Relaxed structures from a DFT study of an ordered monolayer of the thiol C11H24S (R-SH → RS* + H*, R = undecyl, H* on a surface anion) on bare anatase TiO2(101)

They can include metastable forms, forms that only their symmetry keeps from distorting, and reference structures, such as a clean host or a free molecule. Many lattices were held, and may come from another functional. Learned potentials proposed many of the starting structures, and made any amorphous part.

A slab (11 C, 24 H, 32 O, 1 S and 16 Ti atoms), relaxed in rev-vdW-DF2 with the first 12 atoms held:
84
Lattice="1.8875 5.1237 0 -7.5501 0 0 0 0 48" pbc="T T F"
O -3.777 1.525 1
O -0.002 1.525 1
O -5.664 3.627 1.66
O -1.889 3.627 1.66
Ti -3.776 3.12 1.878
Ti -0.001 3.12 1.878
Ti -3.777 0.345 2.408
Ti -0.002 0.345 2.408
O -3.777 5.083 2.402
O -0.002 5.083 2.402
O -3.776 2.171 3.378
O -0.001 2.171 3.378
O -5.664 5.036 4.474
O -1.893 5.033 4.484
Ti -3.778 1.645 5.318
Ti -0.002 1.662 5.337
O -5.662 2.068 5.396
O -1.892 2.072 5.392
O -3.778 3.568 5.987
O -0.003 3.564 5.979
Ti -5.662 3.949 6.04
Ti -1.894 3.926 6.084
O -3.759 0.629 6.891
O -0.014 0.628 6.889
O -5.679 3.546 8.017
O -1.889 3.539 8.052
Ti -3.778 0.203 8.806
Ti 0 0.224 8.861
O -5.662 0.612 8.905
O -1.891 0.603 8.964
O -3.778 2.101 9.52
O -0.006 2.091 9.543
Ti -5.657 2.501 9.567
Ti -1.902 2.448 9.706
O -5.632 4.271 10.421
O -1.887 4.308 10.431
O -5.679 2.039 11.525
O -1.929 2.112 11.64
Ti -1.883 3.922 12.315
O 0.02 4.361 12.419
Ti -5.648 3.885 12.455
O -3.762 4.254 12.48
Ti -5.657 1.115 13.056
O -3.796 0.637 13.236
O 0.036 0.569 13.315
Ti -1.874 0.968 13.361
O -5.69 2.735 13.915
O -1.695 2.86 13.997
H -1.133 3.267 14.713
S -1.964 0.08 15.573
H -4.372 0.306 15.728
H -3.609 2.682 15.664
C -3.524 0.635 16.357
C -3.588 2.136 16.624
H -4.917 4.589 16.826
H -5.734 2.238 16.918
H -2.664 2.446 17.148
H -3.589 0.073 17.305
C -4.81 2.524 17.458
C -4.855 4.02 17.774
H -0.478 1.336 17.994
H 0.579 4.088 18.185
H -3.906 4.321 18.259
H -4.81 1.947 18.404
C 1.521 4.412 18.668
C -0.435 0.789 18.956
H -1.722 3.248 19.16
H -2.567 0.874 19.326
H -7.049 1.114 19.451
H -5.968 3.853 19.623
C -1.629 1.19 19.823
C -1.691 2.689 20.117
H -4.878 0.021 20.28
H -3.824 2.781 20.491
H -0.753 3.002 20.615
H -1.594 0.632 20.779
C -2.884 3.103 20.98
C -2.942 4.608 21.247
H -5.081 4.721 21.668
H -1.997 4.929 21.722
H -2.844 2.561 21.945
C -4.123 5.024 22.123
H -6.041 0.992 22.271
H -4.064 4.551 23.117
